BaIn2PbO6 (R-3)

This crystal was derived from BaB2PbO6 (R-3; itself a constructed crystal) by replacing B by In.

Our DFT code relaxed the cell in HSE06, with our DFT code's soft PAW datasets, plane waves to 420 eV, Gaussian smearing of 0.02 eV. A copy was also relaxed with r2SCAN (our DFT code) and the machine-learned potential MACE-MPA-0.

Computing times, on virtual CPUs of a shared AMD EPYC server
Method | k-points | One run
HSE06 (our DFT code) | 6×6×6 | 46 s on 4 CPUs
r2SCAN (our DFT code) | 6×6×6 | 62 s on 1 CPU
r2SCAN+rVV10 (our DFT code) | 6×6×6 | 38 s on 1 CPU
mTASK (VASP) | 6×6×6 | not given
HISS (our DFT code) | 3×3×3 | 44 s on 1 CPU
HSE06+BSE (VASP) | 6×6×6 | not given
MACE-MPA-0 | n/a | under 1 s on 1 CPU
One run is the wall time to compute the 10-atom cell from scratch, at fixed geometry with those k-points, plus any analysis of its bands, orbitals and charges, which differs between methods. Semilocal runs correct the energies, forces and stresses of HISS (our DFT code) for a coarse k-mesh, and a single run's time leaves them out. The time of a method with +BSE in its name includes its semilocal bands and screening, but not the run whose gap it borrows.

An atom moved by 1.0 Å as the cell relaxed, so its bonds may not be those that it was built with. Spin-orbit coupling is left out of the properties listed below, though the crystal holds Pb.

The crystal is trigonal (R-3). Its primitive cell in POSCAR format:
BaIn2PbO6
1.0
2.8186 0 4.882
-5.6372 0 0
2.8186 -6.3144 -1.6273
In O Ba Pb
2 6 1 1
Direct
0.1805 0.361 0.5415
0.8195 0.639 0.4585
0.5784 0.4604 0.6752
0.4216 0.5396 0.3248
0.2148 0.7932 0.6752
0.7852 0.2068 0.3248
0.882 0.0969 0.6752
0.118 0.9031 0.3248
0 0 0
0.5 0 0.5

Property | Method and value
Band gap (eV) | HSE06 gives 3.31, r2SCAN gives 2.36
Formation energy (eV/atom) | HSE06 gives −1.633, r2SCAN gives −1.833, MACE-MPA-0 gives −1.777
Volume per atom (Å³) | HSE06 gives 17.38, r2SCAN gives 17.56, MACE-MPA-0 gives 18.26
Bulk modulus (GPa) | MACE-MPA-0 gives 74
Harmonic-mean electron mass (m_e) | r2SCAN gives 0.369

In HSE06 the gap is nearly direct. mTASK in the program VASP disagrees on the harmonic-mean electron mass, giving 0.485 m_e. The hybrid HISS in our DFT code disagrees on the bulk modulus, giving 95 GPa. Excitons were added by the Bethe-Salpeter equation (HSE06+BSE, in VASP), on r2SCAN bands moved rigidly to the gap of HSE06. In tests, such excitons' binding energies lay 10 to 90% above those of published calculations. The ions are held still. In a polar crystal their screening weakens the real binding, at times severalfold if it is well under 1 eV. The equation's k-mesh and limited bands can put its refractive index 5% off, or 10% near the absorption edge. HSE06's gap is often 1 to 3 eV too narrow in a wide-gap crystal, and about 1 eV in a thin film, which puts the excitons too low by as much, and an index up to 15% too high. In HSE06+BSE, the lowest direct exciton's binding energy is 0.52 eV and the mean refractive index at 589 nm is 2.07. The binding energy counts from the smallest direct gap, and that exciton is dark or weak.

At 0 K, HSE06 finds no imaginary vibration at the zone centre.